Relaxed surfaces of AgNbO3 (R3c)

Miller indices refer to the conventional cell with roughly a = 5.5 Å, c = 13.9 Å. A slab's termination, or an adsorbate's site, needn't be the most stable one. Unless it was free, the lattice is the bulk crystal's, which may come from another functional.

A (02-21) slab (10 Ag, 10 Nb and 30 O atoms), relaxed in r2SCAN with the first 20 atoms held:
50
Lattice="5.5374 0 0 -2.7687 9.3803 0 0 0 26.319" pbc="T T F"
O 1.204 0.436 10.934
Nb 0 8.801 11.263
O 1.556 7.37 11.515
O -0.352 2.627 11.823
Ag 2.769 2.762 11.841
O -1.204 7.267 12.115
Nb 2.769 6.252 12.444
O 1.213 4.821 12.697
O 3.12 0.078 13.004
Ag 0 0.212 13.022
O 3.973 4.717 13.297
Nb 0 3.703 13.626
O 1.556 2.272 13.878
O 2.417 6.909 14.185
Ag 0 7.043 14.204
O 4.333 2.168 14.478
Nb 2.769 1.153 14.807
O -1.556 9.102 15.059
O 0.352 4.359 15.367
Ag 2.769 4.494 15.385
O -0.127 7.652 6.489
Ag -1.329 9.176 7.228
O -1.438 5.267 7.812
Nb -0.1 6.548 7.917
O 1.55 5.671 8.12
O 0.396 1.065 8.402
Nb 2.779 4.364 9.058
O 3.988 2.927 9.165
Ag 2.732 7.959 9.41
O -0.349 7.525 9.505
O 1.271 3.35 9.656
Nb -0.109 1.855 9.967
O 4.003 0.463 10.31
O 3.181 5.259 10.58
Ag 0.046 5.256 10.736
O 1.181 9.141 15.699
Nb 2.74 8.038 16.07
O -1.357 6.412 16.238
O 2.241 2.03 16.503
Ag -0.125 1.769 16.765
O 1.477 6.535 16.768
Nb -0.035 5.554 17.295
O 4.427 3.741 17.718
O -2.434 8.676 17.72
Nb 2.749 2.949 18.097
O 1.508 4.305 18.383
O -0.445 6.508 18.803
Ag -0.328 8.835 18.82
Ag 2.808 6.299 18.851
O 2.812 1.622 19.289

A (02-21) slab (20 Ag, 20 Nb and 60 O atoms), relaxed in r2SCAN with the first 36 atoms held:
100
Lattice="5.5374 0 0 0 18.7606 0 0 0 26.6119" pbc="T T F"
O 1.204 5.534 11.227
O 3.973 14.915 11.227
Nb 2.769 4.52 11.556
Nb 0 13.9 11.556
O 4.325 3.089 11.808
O 1.556 12.469 11.808
O 5.186 7.726 12.115
Ag 2.769 7.86 12.134
O 2.417 17.106 12.115
Ag 0 17.241 12.134
O 1.564 2.985 12.408
O 4.333 12.365 12.408
Nb 0 1.97 12.737
Nb 2.769 11.351 12.737
O 3.981 0.539 12.989
O 1.213 9.92 12.989
O 3.12 5.176 13.297
Ag 0 5.311 13.315
O 0.352 14.557 13.297
Ag 2.769 14.691 13.315
O 1.204 0.436 13.59
O 3.973 9.816 13.59
Nb 0 8.801 13.919
Nb 2.769 18.182 13.919
O 1.556 7.37 14.171
O 4.325 16.751 14.171
O 5.186 2.627 14.478
Ag 2.769 2.762 14.496
O 2.417 12.007 14.478
Ag 0 12.142 14.496
O 4.333 7.267 14.771
O 1.564 16.647 14.771
Nb 2.769 6.252 15.1
Nb 0 15.632 15.1
O 1.213 4.821 15.352
O 3.981 14.201 15.352
O 0.008 12.852 6.795
O 2.844 3.653 6.94
Ag 2.036 6.343 7.434
O 2.393 8.468 7.533
Ag 4.211 14.294 7.478
Ag 4.372 4.888 7.627
O 1.148 1.221 8.038
Nb 2.614 2.359 8.225
O 4.284 10.486 8.192
Nb 0.031 11.795 8.264
O 4.108 1.274 8.499
O 1.698 11.024 8.643
O 0.259 5.918 8.683
O 3.113 15.506 8.672
Nb 2.823 9.345 9.016
Nb 0.028 0.093 9.343
O 1.37 17.554 9.405
O 4.248 8.136 9.546
Ag 2.794 12.844 9.722
O 2.371 3.273 9.817
Ag 5.527 3.672 9.814
O 5.192 12.793 9.816
O 1.447 8.239 10.045
O 4.183 17.719 9.985
Nb 2.683 16.285 10.244
Nb 0.014 7.021 10.292
O 1.213 15.029 10.643
O 3.964 5.596 10.665
O 0.405 1.006 10.871
Ag 2.823 0.9 10.989
O 3.099 10.295 11.018
Ag 5.452 10.276 10.993
O 3.108 0.05 15.691
Ag 5.456 0.387 15.654
O 0.469 9.441 15.737
Ag 2.861 9.694 15.662
O 3.924 4.853 15.978
O 1.202 14.229 15.997
Nb 5.487 3.8 16.307
Nb 2.702 13.142 16.356
O 1.37 2.176 16.549
O 2.212 7.093 16.821
O 4.126 11.36 16.843
O 5.142 16.566 16.832
Ag 2.738 16.494 16.914
O 4.204 2.324 17.014
O 1.332 11.684 17.117
Nb 0.097 10.369 17.311
Nb 2.716 1.363 17.593
Ag 5.331 6.644 17.754
O 0.268 4.46 18.014
O 3.092 13.757 18.002
O 4.342 8.721 18.05
O 1.7 18.341 18.112
Nb 2.63 8.013 18.403
Nb 5.536 17.603 18.407
O 4.323 0.205 18.62
O 1.32 9.343 18.619
O 2.334 2.331 19.108
Ag 4.199 15.028 19.138
Ag 5.53 2.267 19.164
Ag 2.468 4.548 19.195
O 2.66 6.699 19.622
O 5.499 16.507 19.838

A (01-12) slab (6 Ag, 6 Nb and 18 O atoms), relaxed in r2SCAN with the first 10 atoms held:
30
Lattice="5.5374 0 0 0 5.6196 0 0 0 24.9694" pbc="T T F"
O 4.325 1.686 11.334
O 3.981 4.496 11.334
Nb 0 0.28 11.707
Nb 2.769 3.09 11.707
O 1.564 1.339 11.835
O 1.204 4.149 11.835
O 5.186 0.144 13.562
Ag 2.769 0.259 13.636
O 3.12 2.954 13.562
Ag 0 3.069 13.636
O 1.378 1.38 7.232
O 1.39 4.19 7.232
O 4.129 1.307 7.65
O 4.177 4.117 7.65
Nb 0.082 0.113 7.748
Nb 2.687 2.923 7.748
O 0.388 0.049 9.536
O 2.381 2.859 9.536
Ag 2.889 0.192 9.64
Ag 5.418 3.002 9.64
O 1.218 1.763 15.273
O 1.551 4.573 15.273
Nb 0.031 0.313 15.784
Nb 2.738 3.123 15.784
O 3.959 1.416 15.853
O 4.347 4.226 15.853
Ag 2.716 0.207 17.507
Ag 0.053 3.016 17.507
O 0.408 0.306 17.554
O 2.36 3.116 17.554

A (0001) slab (18 Ag, 18 Nb and 54 O atoms), relaxed in r2SCAN with the first 42 atoms held:
90
Lattice="9.5911 0 0 4.7956 8.3062 0 0 0 28.7805" pbc="T T F"
O 3.694 1.564 12.012
O 9.099 1.556 12.012
O 6.389 2.417 12.012
O 4.303 4.325 12.012
O 8.49 4.333 12.012
O 11.185 5.186 12.012
O 9.099 7.093 12.012
O 13.285 7.102 12.012
O 6.389 7.955 12.012
Ag 6.394 0 12.147
Ag 1.599 2.769 12.147
Ag 6.394 5.537 12.147
Nb 0 0 13.379
Nb 4.796 2.769 13.379
Nb 9.591 5.537 13.379
O 7.988 0.352 14.322
O 1.106 1.213 14.322
O 5.293 1.204 14.322
O 3.192 3.12 14.322
O 5.902 3.981 14.322
O 10.088 3.973 14.322
O 7.988 5.889 14.322
O 5.293 6.742 14.322
O 10.697 6.75 14.322
Ag 3.197 0 14.458
Ag 7.993 2.769 14.458
Ag 3.197 5.537 14.458
Nb 6.394 0 15.689
Nb 1.599 2.769 15.689
Nb 6.394 5.537 15.689
O 2.705 1.556 16.633
O 6.891 1.564 16.633
O 9.586 2.417 16.633
O 7.5 4.325 16.633
O 11.687 4.333 16.633
O 4.791 5.186 16.633
O 6.891 7.102 16.633
O 12.296 7.093 16.633
O 9.586 7.955 16.633
Ag 0 0 16.769
Ag 4.796 2.769 16.769
Ag 9.591 5.537 16.769
Ag 3.197 0 7.186
O 1.969 2.218 7.262
O 6.685 6.133 7.262
O 10.528 8.26 7.262
Nb 1.68 2.662 8.945
Nb 6.446 5.661 8.945
Nb 11.057 8.289 8.945
O 7.559 1.238 9.587
O 9.535 3.159 9.587
O 6.884 3.909 9.587
O 2.885 3.953 9.647
O 4.725 6.06 9.647
O 11.572 6.6 9.647
Ag 9.484 0.025 9.706
Ag 4.871 2.85 9.706
Ag 9.624 5.432 9.706
O 4.695 0.544 9.782
O 1.977 1.025 9.782
O 7.715 6.737 9.782
Nb 7.993 2.769 11.009
Nb 3.197 5.537 11.041
Nb 3.197 0 11.12
Nb 7.993 2.769 17.867
Nb 3.197 0 17.982
Nb 3.197 5.537 18.029
O 8.295 1.178 18.914
O 6.464 3.303 18.914
O 9.219 3.826 18.914
O 3.65 3.934 18.903
O 11.173 5.947 18.903
O 4.359 6.732 18.903
O 1.632 0.167 19.034
O 4.124 1.272 19.034
O 8.631 6.867 19.034
Nb 9.577 0.337 20.108
Nb 5.095 2.612 20.108
Ag 1.997 3.078 20.112
Nb 9.306 5.357 20.108
Ag 5.928 5.728 20.112
Ag 11.258 7.807 20.112
O 6.153 1.434 21.036
O 10.069 1.843 21.036
O 7.756 5.029 21.036
O 4.51 3.678 21.424
O 10.521 5.33 21.424
O 13.742 7.604 21.424
Ag 3.197 5.537 21.537
Ag 7.993 2.769 21.554
